Relaxed crystal structures

YbP (Fm-3m), relaxed in r2SCAN:
{"group": "Fm-3m", "cell": {"a": 5.607}, "sites": [["Yb", "4a", 0, 0, 0], ["P", "4b", 0.5, 0.5, 0.5]]}
